Relaxed structures from a DFT study of SiN(CH3)2 adsorbed on Si-terminated C54-TiSi2(111)

They can include metastable forms and reference structures, such as a clean host or a free molecule. Learned potentials proposed many of the starting structures, and made any amorphous part.

A slab (C2H6NSi49Ti24), relaxed in rev-vdW-DF2 with the first 30 atoms held:
82
Lattice="11.8869 0 0 -3.2621 11.4608 0 0 0 25" pbc="T T F"
Si 0.07 2.651 6
Si 6.014 2.651 6
Si 2.945 6.471 6
Si 8.889 6.471 6
Si -0.123 10.292 6
Si 5.82 10.292 6
Si 3.042 1.896 6.934
Si 8.986 1.896 6.934
Si -0.026 5.716 6.934
Si 5.917 5.716 6.934
Si 2.849 9.536 6.934
Si 8.792 9.536 6.934
Ti 5.072 0.384 7.256
Ti 11.016 0.384 7.256
Ti 2.004 4.204 7.256
Ti 7.947 4.204 7.256
Ti -1.065 8.024 7.256
Ti 4.879 8.024 7.256
Ti -0.968 3.448 8.19
Ti 4.975 3.448 8.19
Ti 1.907 7.269 8.19
Ti 7.85 7.269 8.19
Ti -1.162 11.089 8.19
Ti 4.782 11.089 8.19
Si 1.062 1.936 8.512
Si 7.005 1.936 8.512
Si 3.937 5.757 8.512
Si 9.88 5.757 8.512
Si 0.868 9.577 8.512
Si 6.812 9.577 8.512
Si 3.981 1.21 9.448
Si -2.107 8.848 9.44
Si 9.934 1.208 9.468
Si 0.93 5.018 9.458
Si 6.865 5.028 9.457
Si 3.801 8.852 9.465
Si 2.918 3.453 9.737
Si 8.869 3.454 9.736
Si -0.134 7.264 9.735
Si 5.781 7.282 9.716
Si 2.711 11.101 9.713
Si 8.67 11.07 9.734
Si -0.074 2.661 10.543
Si 5.861 2.7 10.531
Si 8.798 6.509 10.535
Si -0.237 10.338 10.544
Si 2.808 6.525 10.551
Si 5.712 10.363 10.625
Ti 1.995 1.169 11.133
Ti 7.892 1.206 11.083
Ti -1.063 4.998 11.125
Ti 4.853 5.005 11.131
Ti 7.779 8.804 11.06
Ti 1.804 8.837 11.164
Ti 4.913 0.443 11.877
Ti 10.863 0.414 11.904
Ti 1.842 4.263 11.897
Ti 7.824 4.268 11.892
Ti -1.194 8.083 11.888
Ti 4.768 8.063 11.93
Si 6.732 6.542 12.166
Si 3.791 10.449 12.2
Si 3.788 2.745 12.264
Si 9.717 2.733 12.331
Si 0.76 6.574 12.269
Si -2.339 10.35 12.294
Si 0.196 2.608 12.899
Si 6.114 2.679 12.884
Si 3.09 6.419 12.915
Si 9.057 6.417 12.904
Si 0.003 10.253 12.903
Si 6.402 9.757 12.994
Si 8.742 0.457 13.424
H 6.388 0.627 15.022
N 8.488 0.804 15.088
H 10.562 0.938 15.454
C 7.189 0.872 15.734
C 9.607 1.06 15.985
H 6.995 1.881 16.142
H 9.565 2.09 16.385
H 7.136 0.148 16.568
H 9.589 0.357 16.838

A slab (C2H6NSi49Ti24), relaxed in rev-vdW-DF2 with the first 30 atoms held:
82
Lattice="11.8869 0 0 -3.2621 11.4608 0 0 0 25" pbc="T T F"
Si 0.07 2.651 6
Si 6.014 2.651 6
Si 2.945 6.471 6
Si 8.889 6.471 6
Si -0.123 10.292 6
Si 5.82 10.292 6
Si 3.042 1.896 6.934
Si 8.986 1.896 6.934
Si -0.026 5.716 6.934
Si 5.917 5.716 6.934
Si 2.849 9.536 6.934
Si 8.792 9.536 6.934
Ti 5.072 0.384 7.256
Ti 11.016 0.384 7.256
Ti 2.004 4.204 7.256
Ti 7.947 4.204 7.256
Ti -1.065 8.024 7.256
Ti 4.879 8.024 7.256
Ti -0.968 3.448 8.19
Ti 4.975 3.448 8.19
Ti 1.907 7.269 8.19
Ti 7.85 7.269 8.19
Ti -1.162 11.089 8.19
Ti 4.782 11.089 8.19
Si 1.062 1.936 8.512
Si 7.005 1.936 8.512
Si 3.937 5.757 8.512
Si 9.88 5.757 8.512
Si 0.868 9.577 8.512
Si 6.812 9.577 8.512
Si 4.03 1.208 9.44
Si 6.856 5.03 9.448
Si 9.938 1.211 9.465
Si 0.922 5.029 9.468
Si -2.147 8.848 9.457
Si 3.805 8.839 9.458
Si 2.92 3.429 9.734
Si 8.848 3.46 9.713
Si -0.143 7.274 9.736
Si 5.793 7.274 9.737
Si 2.741 11.084 9.735
Si 8.656 11.102 9.716
Si 5.9 2.697 10.544
Si 2.8 6.481 10.543
Si 8.736 6.52 10.531
Si -0.214 10.329 10.535
Si -0.038 2.722 10.625
Si 5.683 10.345 10.551
Ti 2.03 1.164 11.06
Ti -1.12 5.026 11.083
Ti 4.87 4.989 11.133
Ti 1.811 8.818 11.126
Ti 7.728 8.825 11.13
Ti 7.941 1.197 11.164
Ti 4.943 0.443 11.888
Ti 10.905 0.422 11.93
Ti 1.851 4.234 11.904
Ti 7.788 4.263 11.877
Ti -1.188 8.088 11.892
Ti 4.717 8.083 11.897
Si 9.928 2.809 12.2
Si -2.28 10.362 12.166
Si 3.798 2.709 12.294
Si 0.705 6.553 12.332
Si 6.664 6.565 12.264
Si 3.635 10.394 12.269
Si 6.14 2.612 12.902
Si 3.07 6.428 12.899
Si 8.989 6.499 12.884
Si 0.045 10.237 12.904
Si 5.965 10.239 12.915
Si 0.652 2.116 12.993
Si -0.27 4.276 13.425
H 9.263 4.436 15.026
N -0.524 4.618 15.09
H 1.549 4.747 15.458
C 10.063 4.69 15.735
C 0.594 4.883 15.985
H 9.867 5.703 16.133
H 0.557 5.92 16.368
H 10.012 3.974 16.576
H 0.571 4.194 16.849

A slab (C2H6NSi49Ti24), relaxed in rev-vdW-DF2 with the first 30 atoms held:
82
Lattice="11.8869 0 0 -3.2621 11.4608 0 0 0 25" pbc="T T F"
Si 0.07 2.651 6
Si 6.014 2.651 6
Si 2.945 6.471 6
Si 8.889 6.471 6
Si -0.123 10.292 6
Si 5.82 10.292 6
Si 3.042 1.896 6.934
Si 8.986 1.896 6.934
Si -0.026 5.716 6.934
Si 5.917 5.716 6.934
Si 2.849 9.536 6.934
Si 8.792 9.536 6.934
Ti 5.072 0.384 7.256
Ti 11.016 0.384 7.256
Ti 2.004 4.204 7.256
Ti 7.947 4.204 7.256
Ti -1.065 8.024 7.256
Ti 4.879 8.024 7.256
Ti -0.968 3.448 8.19
Ti 4.975 3.448 8.19
Ti 1.907 7.269 8.19
Ti 7.85 7.269 8.19
Ti -1.162 11.089 8.19
Ti 4.782 11.089 8.19
Si 1.062 1.936 8.512
Si 7.005 1.936 8.512
Si 3.937 5.757 8.512
Si 9.88 5.757 8.512
Si 0.868 9.577 8.512
Si 6.812 9.577 8.512
Si 9.936 1.232 9.449
Si 4.005 1.211 9.462
Si 0.925 5.023 9.454
Si 6.867 5.024 9.457
Si -2.137 8.844 9.45
Si 3.805 8.844 9.458
Si 2.924 3.442 9.742
Si 8.866 3.463 9.716
Si -0.144 7.269 9.722
Si 5.785 7.259 9.725
Si 2.739 11.091 9.738
Si 8.661 11.102 9.716
Si 5.903 2.691 10.538
Si 2.815 6.505 10.543
Si 8.763 6.512 10.538
Si -0.212 10.347 10.536
Si 5.7 10.347 10.543
Si -0.041 2.706 10.661
Ti 7.954 1.19 11.147
Ti -1.092 5.019 11.074
Ti 4.868 4.991 11.128
Ti 1.806 8.816 11.134
Ti 7.725 8.8 11.079
Ti 2.017 1.172 11.157
Ti 4.938 0.446 11.895
Ti 10.875 0.408 11.934
Ti 7.846 4.243 11.893
Ti 1.864 4.269 11.893
Ti -1.184 8.063 11.894
Ti 4.746 8.076 11.9
Si 9.907 2.772 12.249
Si 6.709 6.548 12.245
Si 0.755 6.552 12.25
Si -2.328 10.291 12.167
Si 3.799 2.744 12.301
Si 3.626 10.386 12.264
Si 6.141 2.621 12.893
Si 3.096 6.416 12.903
Si 9.052 6.416 12.899
Si 0.011 10.241 12.901
Si 5.96 10.219 12.907
Si 0.37 2.578 13.137
Si 0.481 0.422 13.956
H 8.945 9.445 15.285
N -2.172 11.402 15.48
H 1.958 1.812 15.911
H -1.268 9.525 15.896
C -2.258 10.017 15.928
H 3.002 0.405 16.265
C 1.962 0.781 16.291
H -2.633 9.978 16.965
H 1.621 0.786 17.34

A slab (C2H6NSi49Ti24), relaxed in rev-vdW-DF2 with the first 30 atoms held:
82
Lattice="11.8869 0 0 -3.2621 11.4608 0 0 0 25" pbc="T T F"
Si 0.07 2.651 6
Si 6.014 2.651 6
Si 2.945 6.471 6
Si 8.889 6.471 6
Si -0.123 10.292 6
Si 5.82 10.292 6
Si 3.042 1.896 6.934
Si 8.986 1.896 6.934
Si -0.026 5.716 6.934
Si 5.917 5.716 6.934
Si 2.849 9.536 6.934
Si 8.792 9.536 6.934
Ti 5.072 0.384 7.256
Ti 11.016 0.384 7.256
Ti 2.004 4.204 7.256
Ti 7.947 4.204 7.256
Ti -1.065 8.024 7.256
Ti 4.879 8.024 7.256
Ti -0.968 3.448 8.19
Ti 4.975 3.448 8.19
Ti 1.907 7.269 8.19
Ti 7.85 7.269 8.19
Ti -1.162 11.089 8.19
Ti 4.782 11.089 8.19
Si 1.062 1.936 8.512
Si 7.005 1.936 8.512
Si 3.937 5.757 8.512
Si 9.88 5.757 8.512
Si 0.868 9.577 8.512
Si 6.812 9.577 8.512
Si 3.981 1.209 9.448
Si -2.107 8.848 9.44
Si 9.935 1.208 9.467
Si 0.931 5.018 9.458
Si 6.866 5.027 9.457
Si 3.801 8.851 9.465
Si 2.918 3.453 9.736
Si 8.869 3.454 9.736
Si -0.134 7.264 9.734
Si 5.781 7.281 9.715
Si 2.711 11.101 9.713
Si 8.67 11.07 9.734
Si -0.074 2.661 10.543
Si 5.861 2.7 10.532
Si 8.798 6.508 10.535
Si -0.237 10.337 10.544
Si 2.808 6.525 10.551
Si 5.713 10.363 10.625
Ti 1.995 1.169 11.133
Ti 7.892 1.205 11.08
Ti -1.063 4.997 11.124
Ti 4.853 5.005 11.13
Ti 7.78 8.804 11.06
Ti 1.805 8.837 11.164
Ti 4.913 0.442 11.876
Ti 10.863 0.413 11.906
Ti 1.843 4.263 11.897
Ti 7.824 4.267 11.892
Ti -1.194 8.082 11.888
Ti 4.768 8.062 11.93
Si 6.732 6.541 12.165
Si 3.792 10.45 12.201
Si 3.789 2.744 12.262
Si 9.719 2.732 12.327
Si 0.76 6.573 12.268
Si -2.339 10.349 12.294
Si 0.198 2.606 12.899
Si 6.115 2.677 12.886
Si 3.091 6.418 12.915
Si 9.057 6.415 12.903
Si 0.003 10.252 12.902
Si 6.402 9.754 12.994
Si 8.743 0.454 13.424
H 6.383 0.565 15.015
N 8.477 0.803 15.085
H 10.545 0.994 15.46
C 7.175 0.838 15.728
C 9.585 1.098 15.984
H 6.951 1.844 16.128
H 9.515 2.131 16.372
H 7.14 0.118 16.567
H 9.58 0.405 16.845

A slab (C2H6NSi49Ti24), relaxed in rev-vdW-DF2 with the first 30 atoms held:
82
Lattice="11.8869 0 0 -3.2621 11.4608 0 0 0 25" pbc="T T F"
Si 0.07 2.651 6
Si 6.014 2.651 6
Si 2.945 6.471 6
Si 8.889 6.471 6
Si -0.123 10.292 6
Si 5.82 10.292 6
Si 3.042 1.896 6.934
Si 8.986 1.896 6.934
Si -0.026 5.716 6.934
Si 5.917 5.716 6.934
Si 2.849 9.536 6.934
Si 8.792 9.536 6.934
Ti 5.072 0.384 7.256
Ti 11.016 0.384 7.256
Ti 2.004 4.204 7.256
Ti 7.947 4.204 7.256
Ti -1.065 8.024 7.256
Ti 4.879 8.024 7.256
Ti -0.968 3.448 8.19
Ti 4.975 3.448 8.19
Ti 1.907 7.269 8.19
Ti 7.85 7.269 8.19
Ti -1.162 11.089 8.19
Ti 4.782 11.089 8.19
Si 1.062 1.936 8.512
Si 7.005 1.936 8.512
Si 3.937 5.757 8.512
Si 9.88 5.757 8.512
Si 0.868 9.577 8.512
Si 6.812 9.577 8.512
Si 4.03 1.208 9.44
Si 6.856 5.03 9.448
Si 9.938 1.211 9.465
Si 0.923 5.028 9.468
Si -2.147 8.848 9.457
Si 3.805 8.838 9.458
Si 2.92 3.429 9.734
Si 8.848 3.46 9.713
Si -0.143 7.274 9.736
Si 5.793 7.273 9.737
Si 2.741 11.084 9.735
Si 8.656 11.101 9.715
Si 5.9 2.697 10.544
Si 2.8 6.48 10.543
Si 8.736 6.52 10.532
Si -0.213 10.329 10.535
Si -0.038 2.721 10.626
Si 5.683 10.345 10.551
Ti 2.03 1.163 11.06
Ti -1.12 5.025 11.081
Ti 4.87 4.989 11.133
Ti 1.812 8.817 11.126
Ti 7.728 8.826 11.13
Ti 7.942 1.196 11.164
Ti 4.943 0.443 11.888
Ti 10.905 0.421 11.93
Ti 1.85 4.234 11.905
Ti 7.788 4.263 11.877
Ti -1.188 8.087 11.892
Ti 4.717 8.083 11.897
Si 9.928 2.809 12.199
Si -2.28 10.362 12.165
Si 3.798 2.709 12.294
Si 0.704 6.552 12.332
Si 6.664 6.565 12.264
Si 3.635 10.394 12.269
Si 6.14 2.612 12.902
Si 3.07 6.429 12.899
Si 8.99 6.498 12.885
Si 0.046 10.236 12.904
Si 5.965 10.239 12.915
Si 0.654 2.113 12.995
Si -0.272 4.272 13.424
H 9.251 4.388 15.009
N -0.541 4.618 15.086
H 1.526 4.801 15.463
C 10.042 4.652 15.726
C 0.566 4.906 15.987
H 9.821 5.656 16.133
H 0.498 5.939 16.377
H 10.002 3.926 16.559
H 0.558 4.211 16.846
